Relaxed structures from a DFT study of a vacancy of Sn in free-standing monolayer 1T-SnS2

They can include metastable forms and reference structures, such as a clean host or a free molecule. Learned potentials proposed many of the starting structures, and made any amorphous part.

A slab (S72Sn35), relaxed in HSE06:
107
Lattice="21.9573 0 0 -10.9787 19.0156 0 0 0 19" pbc="T T F"
S -0.001 4.201 7.927
S 3.846 4.339 7.899
S 18.111 4.338 7.901
S 10.978 16.664 7.948
S -1.852 7.42 8.04
S 1.852 7.42 8.04
S 1.813 1.075 8.078
S 5.543 1.072 8.087
S 16.415 1.071 8.092
S 20.144 1.075 8.082
S 7.376 4.235 8.134
S 14.582 4.234 8.136
S 5.532 7.433 8.105
S 16.425 7.432 8.106
S 7.315 10.548 8.149
S 10.978 10.527 8.142
S 14.642 10.548 8.148
S -3.666 10.578 8.145
S 0 10.584 8.132
S 3.666 10.579 8.145
S -5.482 13.735 8.147
S 5.482 13.735 8.15
S 9.112 13.65 8.091
S 12.845 13.651 8.09
S -7.324 16.927 8.088
S 7.323 16.928 8.091
S 9.164 1.054 8.19
S 12.795 1.053 8.192
S 10.979 4.224 8.184
S 9.163 7.392 8.162
S 12.795 7.392 8.162
S -1.826 13.745 8.181
S 1.827 13.745 8.182
S -3.657 16.905 8.173
S 0.001 16.905 8.208
S 3.658 16.905 8.176
Sn 2.048 3.222 9.111
Sn 19.91 3.222 9.114
Sn 3.601 0.056 9.439
Sn 18.359 0.056 9.446
Sn 0 6.32 9.408
Sn 9.245 15.839 9.443
Sn 12.712 15.84 9.442
Sn 5.545 3.165 9.532
Sn 16.412 3.165 9.535
Sn 3.69 6.367 9.481
Sn 18.267 6.367 9.482
Sn 10.979 12.659 9.55
Sn 7.299 0.001 9.606
Sn 14.659 0.001 9.609
Sn 9.162 3.166 9.632
Sn 12.796 3.166 9.633
Sn 7.333 6.347 9.591
Sn 10.979 6.34 9.633
Sn 14.624 6.347 9.592
Sn -1.829 9.513 9.557
Sn 1.829 9.513 9.558
Sn 5.501 9.521 9.592
Sn 9.147 9.509 9.611
Sn 12.81 9.509 9.611
Sn 16.456 9.521 9.591
Sn -3.671 12.692 9.611
Sn 0 12.686 9.625
Sn 3.671 12.692 9.613
Sn 7.337 12.682 9.59
Sn 14.62 12.683 9.588
Sn -1.842 15.85 9.646
Sn 1.842 15.85 9.648
Sn -5.534 15.862 9.582
Sn 5.534 15.862 9.585
Sn 0 19.013 9.653
S 10.979 18.902 10.387
S -1.8 5.13 10.785
S 1.8 5.129 10.783
S 3.601 2.177 10.881
S 18.357 2.178 10.886
S 5.455 5.274 10.975
S 16.502 5.274 10.977
S -3.636 8.409 10.999
S 0 8.373 10.955
S 3.635 8.409 10.999
S -5.495 11.622 11.05
S -1.832 11.598 11.048
S 1.831 11.598 11.049
S 9.153 11.605 11.044
S 12.805 11.605 11.044
S 10.979 14.721 10.985
S -7.375 14.834 10.986
S 7.375 14.834 10.988
S -5.606 18.009 10.994
S 5.606 18.008 10.999
S 7.298 2.122 11.055
S 10.978 2.115 11.101
S 14.659 2.122 11.058
S 9.136 5.282 11.073
S 12.82 5.283 11.074
S 7.305 8.438 11.055
S 10.979 8.447 11.069
S 14.652 8.438 11.055
S 5.495 11.621 11.051
S -3.692 14.805 11.063
S 0 14.788 11.09
S 3.692 14.805 11.066
S -9.311 17.89 11.099
S 9.312 17.891 11.101
S -1.861 17.968 11.089
S 1.86 17.968 11.091

A slab (S72Sn35, charge +2), relaxed in HSE06:
107
Lattice="21.9573 0 0 -10.9787 19.0156 0 0 0 19" pbc="T T F"
S 2.043 1.179 7.392
S 5.705 1.116 7.647
S 3.817 4.383 7.648
S 9.254 1.066 7.941
S -0.134 4.17 7.854
S 18.152 4.209 7.943
S 7.424 4.287 7.871
S 1.833 7.432 7.874
S 5.549 7.483 7.94
S 12.721 13.618 7.944
S -7.433 16.816 7.853
S -3.626 16.888 7.874
S 11.036 4.235 8.026
S -1.866 7.378 7.95
S 9.185 7.442 8.025
S 12.809 7.397 8.04
S 16.437 7.389 7.999
S 14.617 10.542 7.999
S -3.676 10.556 7.985
S -0.001 10.577 7.981
S 3.685 10.613 8.035
S -5.523 13.712 7.951
S -1.82 13.728 7.981
S 0.054 16.901 8.036
S 12.904 1.043 8.123
S 14.651 4.182 8.101
S 10.947 10.6 8.101
S 7.354 10.656 8.122
S 1.863 13.754 8.084
S 5.528 13.803 8.228
S 3.738 16.903 8.228
S 16.653 0.964 8.37
S 9.161 13.942 8.37
S 7.419 16.963 8.5
S 20.672 0.975 8.741
S 11.18 17.417 8.741
Sn 3.736 0.149 8.811
Sn 1.997 3.16 8.811
Sn 5.557 3.209 9.182
Sn 7.351 0.016 9.283
Sn 19.922 3.359 9.325
Sn 0.04 6.347 9.31
Sn 3.689 6.359 9.283
Sn 12.871 15.576 9.326
Sn -5.462 15.878 9.31
Sn 9.171 3.178 9.401
Sn -3.694 6.395 9.432
Sn 7.337 6.355 9.401
Sn -1.819 9.515 9.419
Sn 1.836 9.515 9.413
Sn -7.288 12.621 9.432
Sn -3.648 12.684 9.419
Sn -1.821 15.849 9.414
Sn 12.795 3.166 9.547
Sn 10.978 6.339 9.491
Sn 14.622 6.336 9.497
Sn -5.49 9.508 9.451
Sn 5.49 9.516 9.484
Sn 9.139 9.5 9.547
Sn 12.797 9.497 9.497
Sn 0.002 12.679 9.468
Sn 0.007 19.014 9.485
Sn 16.409 3.141 9.619
Sn 10.924 12.642 9.62
Sn 3.649 12.673 9.57
Sn 1.82 15.841 9.57
Sn 7.297 12.677 9.678
Sn 3.646 18.998 9.678
Sn 5.461 15.831 9.783
Sn 9.054 15.883 10.136
Sn 7.299 18.917 10.138
S -0.01 1.222 10.317
S -9.927 18.397 10.317
S 3.591 2.073 10.469
S 1.832 5.073 10.571
S -5.669 18.067 10.571
S 7.252 2.115 10.737
S 5.457 5.224 10.737
S -1.769 5.273 10.84
S 0.011 8.392 10.83
S 3.623 8.368 10.843
S -7.296 14.848 10.841
S -3.706 14.83 10.831
S -1.921 17.97 10.844
S 10.929 2.115 10.934
S 9.122 5.268 10.884
S 16.509 5.317 10.942
S 7.295 8.409 10.934
S -3.639 8.456 10.895
S 14.659 8.464 10.928
S -5.476 11.637 10.896
S -1.846 11.612 10.887
S 1.789 11.572 10.935
S 12.858 11.64 10.943
S -0.063 14.779 10.935
S 12.808 5.298 10.965
S 10.991 8.444 10.965
S 5.436 11.544 11.027
S 1.736 17.953 11.028
S 14.605 2.138 11.081
S 18.411 2.273 11.078
S 9.153 11.582 11.081
S 3.575 14.742 11.092
S 11.174 14.81 11.077
S 7.203 14.648 11.298
S 5.306 17.931 11.299
S 8.919 17.828 11.608

A slab (S72Sn35, charge +1, net moment 1 μB), relaxed in HSE06:
107
Lattice="21.9573 0 0 -10.9787 19.0156 0 0 0 19" pbc="T T F"
S 2.042 1.181 7.407
S 5.625 1.07 7.746
S 3.738 4.339 7.746
S -0.175 4.223 7.887
S 7.372 4.257 7.926
S 1.824 7.432 7.922
S -7.411 16.755 7.885
S -3.631 16.881 7.922
S 9.221 1.059 7.98
S -1.87 7.397 8.008
S 5.526 7.459 7.979
S -3.672 10.558 8.032
S 0 10.581 8.013
S -5.509 13.699 8.008
S -1.816 13.727 8.013
S 12.895 1.048 8.131
S 11.015 4.229 8.054
S 14.657 4.194 8.126
S 18.217 4.214 8.06
S 9.169 7.426 8.053
S 12.808 7.395 8.077
S 16.445 7.39 8.054
S 14.622 10.548 8.053
S 3.686 10.61 8.05
S 7.355 10.645 8.129
S 10.959 10.597 8.124
S 12.757 13.67 8.057
S 1.869 13.758 8.088
S 0.052 16.905 8.051
S 5.54 13.807 8.211
S 3.748 16.912 8.212
S 16.661 0.988 8.356
S 9.185 13.936 8.354
S 7.449 16.979 8.454
S 20.664 0.933 8.705
S 11.141 17.432 8.704
Sn 3.606 0.072 8.921
Sn 1.865 3.09 8.921
Sn 5.481 3.166 9.245
Sn 7.305 0.009 9.337
Sn 3.66 6.325 9.337
Sn 9.14 3.166 9.435
Sn 7.311 6.334 9.434
Sn 0.031 6.357 9.367
Sn 1.84 9.518 9.443
Sn -5.459 15.866 9.366
Sn -1.817 15.852 9.442
Sn 10.978 0.001 9.501
Sn -1.936 3.355 9.502
Sn 10.966 6.332 9.514
Sn 14.623 6.335 9.535
Sn -3.687 6.386 9.501
Sn -5.489 9.509 9.501
Sn -1.818 9.52 9.466
Sn 5.489 9.509 9.5
Sn 12.797 9.498 9.534
Sn -7.292 12.631 9.499
Sn -3.644 12.683 9.466
Sn 0.012 12.685 9.487
Sn -9.043 15.662 9.497
Sn 12.795 3.165 9.56
Sn 16.438 3.152 9.635
Sn 9.138 9.5 9.558
Sn 3.668 12.684 9.567
Sn 10.948 12.66 9.632
Sn 1.839 15.852 9.567
Sn 7.319 12.693 9.663
Sn 3.673 19.009 9.665
Sn 5.497 15.852 9.756
Sn 9.114 15.927 10.081
Sn 7.371 18.947 10.082
S -0.158 1.585 10.297
S -9.684 18.09 10.295
S 3.53 2.04 10.548
S 1.794 5.082 10.646
S -5.682 18.03 10.646
S 7.231 2.106 10.79
S 5.438 5.211 10.789
S -1.778 5.347 10.943
S 9.109 5.26 10.913
S 0.019 8.42 10.876
S 3.624 8.373 10.871
S -3.643 8.469 10.947
S -5.467 11.628 10.947
S -1.829 11.622 10.924
S 1.81 11.592 10.947
S -7.24 14.804 10.94
S -3.678 14.824 10.875
S -0.036 14.789 10.947
S -1.917 17.969 10.871
S 10.926 2.113 10.951
S 12.794 5.291 10.988
S 16.488 5.319 10.993
S 7.292 8.408 10.95
S 10.978 8.437 10.987
S 14.65 8.46 10.969
S 5.452 11.559 11.021
S 12.849 11.621 10.991
S 1.757 17.959 11.022
S 14.61 2.137 11.08
S 18.39 2.263 11.116
S 9.155 11.586 11.078
S 3.607 14.76 11.075
S 11.154 14.796 11.113
S 7.24 14.679 11.255
S 5.353 17.947 11.256
S 8.938 17.838 11.593

A slab (S72Sn35, charge +1, net moment 1 μB), relaxed in HSE06:
107
Lattice="21.9573 0 0 -10.9787 19.0156 0 0 0 19" pbc="T T F"
S 19.936 1.165 7.404
S 16.329 1.068 7.725
S 18.22 4.337 7.727
S 0.185 4.218 7.891
S 14.587 4.255 7.903
S -1.824 7.431 7.915
S 7.416 16.744 7.892
S 3.628 16.877 7.914
S 12.736 1.054 7.962
S 10.94 4.227 8.027
S 1.868 7.396 8.005
S 5.505 7.389 8.04
S 12.788 7.428 8.027
S 16.434 7.457 7.963
S -3.685 10.609 8.043
S -0.003 10.582 8.01
S 3.666 10.561 8.024
S 7.332 10.556 8.042
S 1.812 13.726 8.011
S 5.507 13.7 8.008
S -0.053 16.902 8.044
S 9.061 1.044 8.113
S 3.713 4.203 8.077
S 7.291 4.193 8.108
S 9.145 7.398 8.053
S 10.993 10.606 8.11
S 14.604 10.646 8.113
S 9.194 13.7 8.08
S -1.87 13.756 8.086
S -5.537 13.804 8.202
S -3.745 16.908 8.203
S 5.297 0.987 8.345
S 12.771 13.934 8.345
S -7.436 16.972 8.439
S 1.309 0.877 8.691
S 10.876 17.441 8.688
Sn 18.34 0.068 8.892
Sn 20.091 3.093 8.895
Sn 16.476 3.164 9.227
Sn 14.648 0.006 9.324
Sn 18.297 6.324 9.326
Sn 12.816 3.165 9.409
Sn 14.645 6.333 9.409
Sn -0.034 6.358 9.361
Sn -1.843 9.519 9.438
Sn 1.812 15.851 9.439
Sn 5.452 15.865 9.363
Sn 10.976 0.001 9.488
Sn 9.159 3.165 9.534
Sn 7.333 6.334 9.515
Sn 10.989 6.332 9.484
Sn 3.686 6.388 9.497
Sn -5.491 9.508 9.487
Sn 1.816 9.52 9.461
Sn 5.487 9.509 9.486
Sn 9.16 9.499 9.516
Sn 12.817 9.501 9.535
Sn 7.289 12.629 9.502
Sn -0.016 12.685 9.487
Sn 3.641 12.682 9.462
Sn 5.516 3.149 9.627
Sn 1.923 3.37 9.559
Sn -3.67 12.684 9.562
Sn 11.009 12.664 9.63
Sn 9.018 15.665 9.563
Sn -1.842 15.851 9.563
Sn -7.321 12.694 9.65
Sn -5.499 15.852 9.748
Sn -3.675 19.008 9.652
Sn -9.114 15.932 10.064
Sn -7.376 18.943 10.067
S 0.21 1.599 10.28
S 9.702 18.026 10.279
S 18.434 2.031 10.523
S -1.797 5.077 10.635
S 5.68 18.033 10.634
S 14.727 2.106 10.769
S 16.517 5.207 10.77
S 11.032 2.116 10.929
S 12.847 5.259 10.885
S -3.628 8.369 10.862
S -0.024 8.421 10.87
S 14.662 8.403 10.929
S 3.645 8.472 10.939
S 7.308 8.457 10.95
S -1.814 11.59 10.945
S 1.827 11.621 10.922
S 5.463 11.622 10.941
S 0.032 14.789 10.946
S 3.671 14.824 10.872
S 1.915 17.972 10.862
S 5.474 5.32 10.982
S 9.165 5.29 10.962
S 1.776 5.375 10.962
S 10.98 8.433 10.962
S -5.456 11.555 11.011
S 9.108 11.614 10.985
S 7.209 14.79 10.966
S -1.757 17.962 11.012
S 7.354 2.139 11.063
S 3.584 2.255 11.121
S 12.804 11.578 11.064
S -3.609 14.76 11.071
S 10.817 14.783 11.121
S -7.242 14.675 11.242
S -5.352 17.949 11.244
S -8.918 17.826 11.596

A slab (S72Sn35, net moment 2 μB), relaxed in HSE06:
107
Lattice="21.9573 0 0 -10.9787 19.0156 0 0 0 19" pbc="T T F"
S 19.903 1.185 7.834
S 3.802 4.301 7.921
S 9.156 13.574 7.923
S 5.508 1.059 8.043
S 12.759 1.051 8.039
S 16.349 1.068 7.957
S 10.955 4.236 8.049
S 14.563 4.269 7.989
S 18.229 4.323 7.957
S 12.788 7.411 8.049
S 16.449 7.44 8.039
S 12.815 13.717 8.045
S -7.332 16.909 8.046
S 9.143 1.051 8.062
S -0.005 4.152 8.051
S 7.345 4.232 8.055
S -1.821 7.394 8.064
S 1.833 7.379 8.078
S 5.503 7.417 8.066
S 9.145 7.398 8.062
S 7.308 10.543 8.067
S 10.986 10.54 8.056
S -3.643 10.566 8.086
S 0.013 10.558 8.105
S 3.663 10.562 8.109
S 14.64 10.572 8.062
S -5.476 13.733 8.069
S -1.811 13.723 8.097
S 1.842 13.726 8.105
S 5.505 13.739 8.079
S -3.653 16.892 8.068
S 0.007 16.888 8.085
S 3.664 16.896 8.063
S 7.38 16.944 8.051
S 1.708 1.012 8.268
S 10.957 17.035 8.276
Sn 2.037 3.194 9.205
Sn 9.231 15.657 9.208
Sn 18.307 0.16 9.346
Sn 19.994 3.08 9.347
Sn 16.387 3.216 9.378
Sn 3.625 0.031 9.475
Sn 10.975 -0.001 9.513
Sn 14.632 0.029 9.478
Sn 5.545 3.156 9.497
Sn 9.156 3.164 9.515
Sn 12.777 3.172 9.482
Sn -0.02 6.278 9.496
Sn 3.68 6.347 9.495
Sn 7.327 6.341 9.516
Sn 10.974 6.342 9.516
Sn 18.27 6.329 9.479
Sn 14.62 6.364 9.482
Sn -5.49 9.511 9.514
Sn -1.824 9.488 9.539
Sn 5.494 9.506 9.541
Sn 9.151 9.5 9.516
Sn 12.817 9.505 9.515
Sn 11.018 12.636 9.499
Sn -7.315 12.681 9.502
Sn -3.654 12.677 9.536
Sn 7.323 12.656 9.496
Sn -1.827 15.842 9.536
Sn -5.51 15.859 9.503
Sn 1.849 15.852 9.538
Sn 5.532 15.894 9.496
Sn 12.765 15.86 9.478
Sn -3.661 19.011 9.502
Sn 1.825 9.492 9.55
Sn 0.009 12.672 9.562
Sn 3.671 12.689 9.55
S 14.595 2.148 10.907
S 3.679 2.173 10.912
S 18.093 2.231 10.875
S 1.828 5.13 10.862
S -1.836 5.162 10.885
S 5.489 5.278 10.943
S 12.797 5.289 10.942
S 16.416 5.302 10.908
S 9.152 11.623 10.944
S 10.937 14.743 10.915
S -7.339 14.796 10.945
S 7.45 14.869 10.863
S -5.506 17.974 10.944
S 5.588 18.025 10.884
S 7.332 2.11 10.968
S 10.968 2.117 10.962
S 9.144 5.284 10.967
S -3.659 8.419 10.962
S 0.005 8.391 10.977
S 3.658 8.421 10.987
S 7.323 8.449 10.978
S 10.975 8.454 10.967
S 14.629 8.458 10.962
S -5.491 11.618 10.97
S -1.825 11.604 10.994
S 1.846 11.612 11.004
S 5.515 11.638 10.987
S 12.818 11.611 10.969
S -3.67 14.796 10.972
S 0.017 14.794 10.994
S 3.714 14.816 10.976
S -1.829 17.963 10.97
S 1.858 17.975 10.961
S -8.957 17.85 11.104
S -0.645 1.496 11.162
S 9.351 18.823 11.166

A slab (S72Sn35), relaxed in HSE06:
107
Lattice="21.9573 0 0 -10.9787 19.0156 0 0 0 19" pbc="T T F"
S 1.999 1.154 7.43
S 5.579 1.039 7.764
S 3.688 4.312 7.764
S 7.337 4.237 7.927
S -0.185 4.286 7.856
S 1.826 7.451 7.917
S -7.359 16.712 7.856
S -3.613 16.873 7.918
S 9.206 1.048 7.98
S -1.879 7.428 7.992
S 5.51 7.449 7.978
S -3.665 10.563 8.02
S 0.015 10.598 8.005
S 3.697 10.623 8.05
S -5.487 13.676 7.993
S -1.794 13.732 8.006
S 12.893 1.049 8.132
S 10.995 4.221 8.054
S 14.641 4.2 8.135
S 18.181 4.265 8.065
S 9.153 7.412 8.052
S 12.797 7.389 8.083
S 16.43 7.403 8.054
S 14.626 10.53 8.055
S 7.355 10.642 8.128
S 10.958 10.581 8.133
S 12.785 13.614 8.066
S 1.893 13.771 8.09
S 0.07 16.908 8.052
S 5.562 13.822 8.21
S 3.771 16.925 8.213
S 16.657 1.017 8.346
S 9.209 13.92 8.342
S 7.485 17.001 8.446
S 20.549 1.073 8.682
S 11.205 17.262 8.681
Sn 3.538 0.009 8.951
Sn 1.778 3.06 8.951
Sn 5.427 3.134 9.246
Sn 3.634 6.307 9.336
Sn 0.017 6.363 9.347
Sn -5.459 15.851 9.348
Sn -3.7 19.011 9.337
Sn 9.112 3.153 9.428
Sn 7.286 6.316 9.426
Sn 1.847 9.526 9.437
Sn -1.806 15.854 9.439
Sn 10.979 0.001 9.5
Sn -1.955 3.386 9.498
Sn 10.949 6.323 9.513
Sn 14.614 6.336 9.544
Sn -3.696 6.404 9.497
Sn -5.489 9.509 9.497
Sn -1.814 9.528 9.45
Sn 5.489 9.509 9.496
Sn 12.793 9.489 9.544
Sn -7.282 12.614 9.499
Sn -3.635 12.682 9.451
Sn 0.03 12.695 9.482
Sn -9.024 15.631 9.498
Sn 12.785 3.164 9.559
Sn 9.132 9.492 9.556
Sn 3.693 12.702 9.568
Sn 10.962 12.654 9.648
Sn 1.867 15.864 9.57
Sn 14.678 0.007 9.664
Sn 16.439 3.167 9.65
Sn 7.345 12.71 9.658
Sn 5.552 15.884 9.752
Sn 9.2 15.958 10.049
Sn 7.44 19.008 10.051
S -0.225 1.757 10.318
S -9.569 17.945 10.317
S 3.495 2.018 10.554
S 1.77 5.1 10.654
S -5.677 18 10.655
S 7.209 2.094 10.786
S 5.417 5.197 10.785
S 10.91 2.111 10.946
S 9.087 5.248 10.906
S -1.806 5.403 10.931
S 0.021 8.437 10.861
S 3.625 8.376 10.865
S 7.282 8.395 10.943
S -3.647 8.489 10.94
S -5.451 11.615 10.941
S -1.817 11.628 10.912
S 1.826 11.605 10.942
S -7.204 14.752 10.932
S -3.662 14.816 10.862
S -0.016 14.796 10.943
S -1.914 17.968 10.867
S 12.772 5.287 10.99
S 16.465 5.343 11.004
S 10.963 8.42 10.988
S 14.643 8.455 10.975
S 5.469 11.568 11.015
S 12.858 11.589 11.004
S 1.773 17.969 11.019
S 14.592 2.146 11.08
S 18.338 2.306 11.143
S 9.153 11.567 11.077
S 11.164 14.731 11.141
S 3.642 14.78 11.07
S 7.29 14.704 11.233
S 5.4 17.978 11.236
S 8.981 17.864 11.57

A slab (S72Sn35, charge -1, net moment 1 μB), relaxed in HSE06:
107
Lattice="21.9573 0 0 -10.9787 19.0156 0 0 0 19" pbc="T T F"
S 19.952 1.201 7.503
S 16.374 1.045 7.79
S 18.276 4.306 7.839
S 14.617 4.242 7.947
S 0.123 4.29 7.864
S -1.827 7.45 7.948
S 7.361 16.744 7.882
S 3.622 16.875 7.932
S 12.76 1.048 7.983
S 1.866 7.425 7.999
S 16.444 7.452 8.004
S -0.011 10.594 8.02
S 3.664 10.563 8.027
S 1.804 13.728 8.014
S 5.492 13.687 8.004
S -0.05 16.901 8.047
S 9.094 1.046 8.111
S 3.727 4.237 8.088
S 7.31 4.204 8.121
S 10.96 4.224 8.05
S 5.511 7.394 8.059
S 9.154 7.392 8.08
S 12.802 7.415 8.06
S 7.328 10.538 8.057
S -3.689 10.615 8.064
S 10.994 10.584 8.129
S 14.605 10.638 8.131
S 9.175 13.645 8.069
S -1.875 13.757 8.09
S -5.54 13.798 8.199
S -3.737 16.905 8.179
S 5.387 1.019 8.271
S 12.754 13.905 8.318
S 1.778 1.029 8.356
S -7.443 16.929 8.373
S 10.77 17.32 8.668
Sn 18.421 0.041 8.992
Sn -1.739 3.052 9.106
Sn 16.531 3.144 9.283
Sn 14.681 0.002 9.353
Sn 12.837 3.157 9.433
Sn -3.636 6.309 9.376
Sn -0.012 6.324 9.375
Sn 14.666 6.32 9.448
Sn 1.814 15.853 9.444
Sn 5.469 15.861 9.367
Sn 10.981 0.003 9.492
Sn 1.86 3.224 9.499
Sn 9.156 3.161 9.544
Sn 3.665 6.349 9.498
Sn 7.325 6.325 9.536
Sn 10.997 6.324 9.511
Sn -5.488 9.511 9.512
Sn -1.84 9.51 9.458
Sn 1.815 9.507 9.461
Sn 5.481 9.494 9.498
Sn 9.158 9.492 9.538
Sn 7.29 12.628 9.5
Sn -0.022 12.686 9.491
Sn 3.641 12.678 9.46
Sn 9.052 15.678 9.505
Sn 7.282 0.006 9.627
Sn 5.482 3.152 9.624
Sn 12.821 9.498 9.557
Sn -7.338 12.715 9.649
Sn -3.685 12.695 9.57
Sn 11 12.667 9.634
Sn -1.86 15.861 9.556
Sn -5.542 15.889 9.72
Sn 3.513 0.019 9.892
Sn -9.177 15.974 10.004
S 9.621 17.986 10.328
S 0.005 2.046 10.634
S 18.385 2.017 10.626
S -1.809 5.173 10.73
S 5.665 17.998 10.683
S 14.72 2.101 10.804
S 16.509 5.216 10.824
S 11.036 2.114 10.94
S 1.806 5.345 10.91
S 12.851 5.255 10.913
S -3.64 8.399 10.892
S -0.013 8.433 10.878
S 3.648 8.47 10.938
S 1.825 11.623 10.919
S 5.461 11.615 10.94
S 0.021 14.794 10.942
S 3.668 14.812 10.871
S 7.226 14.767 10.934
S 1.911 17.967 10.872
S 5.496 5.329 10.998
S 9.179 5.288 10.98
S 10.985 8.427 10.986
S 14.661 8.407 10.956
S 7.314 8.455 10.97
S -5.472 11.575 11.021
S -1.821 11.603 10.952
S 9.106 11.599 10.996
S -1.768 17.967 11
S 7.365 2.144 11.054
S 3.652 2.251 11.134
S 12.803 11.574 11.069
S 10.821 14.746 11.121
S -3.635 14.78 11.056
S -7.284 14.703 11.21
S -5.409 17.981 11.163
S -8.932 17.876 11.497

A slab (S72Sn35, charge -1, net moment 1 μB), relaxed in HSE06:
107
Lattice="21.9573 0 0 -10.9787 19.0156 0 0 0 19" pbc="T T F"
S 1.996 1.153 7.411
S 5.576 1.03 7.764
S -0.171 4.298 7.841
S 3.68 4.315 7.762
S -7.343 16.721 7.846
S 7.34 4.238 7.925
S 1.828 7.445 7.917
S -3.619 16.878 7.922
S 9.201 1.045 7.982
S 10.984 4.224 8.048
S -1.879 7.431 7.99
S 5.506 7.447 7.98
S 9.149 7.402 8.047
S 16.432 7.393 8.047
S 14.617 10.538 8.049
S -3.651 10.572 8.018
S 0.01 10.607 8.009
S -5.484 13.676 7.995
S -1.79 13.723 8.011
S 12.892 1.039 8.129
S 14.648 4.205 8.127
S 18.171 4.276 8.059
S 12.793 7.387 8.075
S 3.704 10.629 8.053
S 7.345 10.647 8.125
S 10.966 10.585 8.126
S 12.789 13.602 8.063
S 1.894 13.772 8.095
S 0.077 16.911 8.056
S 5.564 13.818 8.212
S 3.769 16.928 8.214
S 16.659 1.015 8.343
S 9.209 13.92 8.342
S 7.502 17.009 8.453
S 20.555 1.055 8.686
S 11.191 17.275 8.688
Sn 3.527 0.005 8.942
Sn 1.767 3.055 8.939
Sn 5.42 3.131 9.247
Sn 3.629 6.305 9.339
Sn 0.016 6.362 9.347
Sn -3.705 19.007 9.342
Sn 9.109 3.152 9.427
Sn 7.283 6.314 9.426
Sn 1.845 9.526 9.444
Sn -5.462 15.85 9.353
Sn -1.808 15.852 9.447
Sn 10.979 0.001 9.502
Sn -1.953 3.384 9.494
Sn 10.949 6.322 9.508
Sn 14.614 6.336 9.537
Sn -3.697 6.404 9.493
Sn -5.49 9.509 9.495
Sn -1.815 9.528 9.454
Sn 5.489 9.509 9.498
Sn 12.793 9.49 9.538
Sn -7.282 12.614 9.498
Sn -3.636 12.681 9.457
Sn 0.03 12.695 9.49
Sn -9.026 15.635 9.5
Sn 12.786 3.165 9.554
Sn 16.441 3.168 9.645
Sn 9.133 9.492 9.551
Sn 3.695 12.703 9.573
Sn 10.963 12.656 9.646
Sn 1.87 15.866 9.575
Sn 14.684 0.01 9.661
Sn 7.35 12.712 9.657
Sn 5.558 15.887 9.756
Sn 9.212 15.963 10.06
Sn 7.452 19.013 10.059
S -0.213 1.745 10.311
S -9.576 17.963 10.313
S 3.476 2.009 10.548
S 1.768 5.099 10.654
S -5.68 18.001 10.658
S 7.21 2.09 10.789
S 5.413 5.201 10.787
S 10.902 2.107 10.946
S 9.085 5.247 10.904
S -1.811 5.418 10.93
S 0.011 8.432 10.867
S 3.633 8.371 10.871
S 7.275 8.39 10.944
S -3.64 8.48 10.942
S -5.455 11.624 10.945
S -1.816 11.629 10.919
S -7.194 14.74 10.936
S -3.67 14.81 10.871
S -1.913 17.978 10.874
S 12.77 5.296 10.986
S 16.463 5.344 10.999
S 10.97 8.413 10.985
S 14.629 8.447 10.974
S 1.828 11.615 10.95
S 5.474 11.571 11.018
S 12.857 11.587 11.001
S -0.006 14.792 10.952
S 1.778 17.972 11.021
S 14.599 2.142 11.079
S 9.152 11.573 11.077
S 3.639 14.778 11.076
S 18.323 2.299 11.152
S 7.3 14.701 11.237
S 11.15 14.719 11.154
S 5.403 17.988 11.238
S 8.984 17.865 11.589

A slab (S72Sn35, charge -2), relaxed in HSE06:
107
Lattice="21.9573 0 0 -10.9787 19.0156 0 0 0 19" pbc="T T F"
S 19.759 1.269 7.844
S 1.938 1.064 8.019
S 11.027 16.804 8.017
S 16.341 1.058 8.122
S 3.773 4.309 8.087
S 18.233 4.334 8.122
S 9.133 13.595 8.088
S -7.264 16.871 8.106
S 5.518 1.042 8.193
S 9.144 1.052 8.222
S 12.751 1.055 8.2
S -0.027 4.163 8.167
S 7.329 4.235 8.223
S 10.94 4.24 8.223
S 14.554 4.274 8.157
S -1.816 7.396 8.213
S 1.829 7.384 8.236
S 5.491 7.417 8.25
S 9.13 7.406 8.244
S 12.777 7.422 8.223
S 16.441 7.445 8.2
S -3.632 10.555 8.228
S 7.301 10.553 8.25
S 10.976 10.551 8.223
S 14.64 10.57 8.222
S -5.441 13.717 8.194
S -1.79 13.711 8.235
S 5.498 13.74 8.237
S 12.836 13.716 8.193
S -3.621 16.869 8.194
S 0.022 16.884 8.228
S 3.665 16.891 8.214
S 7.36 16.957 8.168
S 0.023 10.554 8.255
S 3.667 10.56 8.277
S 1.85 13.719 8.256
Sn 1.957 3.086 9.289
Sn 9.285 15.78 9.29
Sn 18.394 0.155 9.523
Sn 20.043 3.007 9.523
Sn 16.407 3.204 9.521
Sn 14.654 0.035 9.64
Sn 5.489 3.119 9.631
Sn 12.772 3.172 9.648
Sn 18.276 6.307 9.639
Sn 14.618 6.369 9.647
Sn -7.311 12.709 9.642
Sn 11.022 12.704 9.632
Sn -5.52 15.864 9.639
Sn -9.195 15.988 9.578
Sn -7.465 18.985 9.579
Sn -3.683 18.993 9.642
Sn 10.975 -0.002 9.666
Sn 9.127 3.157 9.683
Sn -0.025 6.254 9.652
Sn 3.65 6.308 9.665
Sn 7.305 6.331 9.691
Sn 10.962 6.349 9.685
Sn -5.489 9.512 9.665
Sn -1.823 9.478 9.684
Sn 1.825 9.481 9.709
Sn 5.493 9.506 9.717
Sn 9.148 9.524 9.691
Sn 12.808 9.534 9.683
Sn -3.654 12.677 9.67
Sn 0.014 12.669 9.707
Sn 3.68 12.695 9.71
Sn 7.341 12.702 9.666
Sn -1.827 15.842 9.671
Sn 1.859 15.856 9.685
Sn 5.55 15.91 9.653
S 3.589 2.142 11.011
S 18.075 2.242 11.029
S 1.802 5.104 10.993
S -1.842 5.167 11.034
S 10.919 14.837 11.011
S 7.46 14.904 10.994
S 5.581 18.028 11.035
S -0.581 1.532 11.104
S 7.302 2.112 11.12
S 10.952 2.12 11.123
S 14.58 2.158 11.068
S 5.473 5.253 11.106
S 9.134 5.286 11.136
S 12.784 5.296 11.106
S 16.4 5.31 11.068
S -3.658 8.413 11.108
S 0.001 8.393 11.129
S 10.968 8.463 11.136
S 14.619 8.47 11.123
S -5.476 11.601 11.11
S -1.821 11.599 11.134
S 12.801 11.636 11.12
S 9.166 11.65 11.106
S -7.317 14.765 11.056
S -3.651 14.785 11.105
S 0.023 14.793 11.134
S 3.71 14.818 11.13
S -8.954 17.847 11.135
S -5.466 17.97 11.056
S -1.807 17.958 11.11
S 1.863 17.977 11.109
S 9.36 18.749 11.101
S 3.651 8.413 11.151
S 7.32 8.451 11.154
S 1.847 11.611 11.156
S 5.518 11.648 11.151
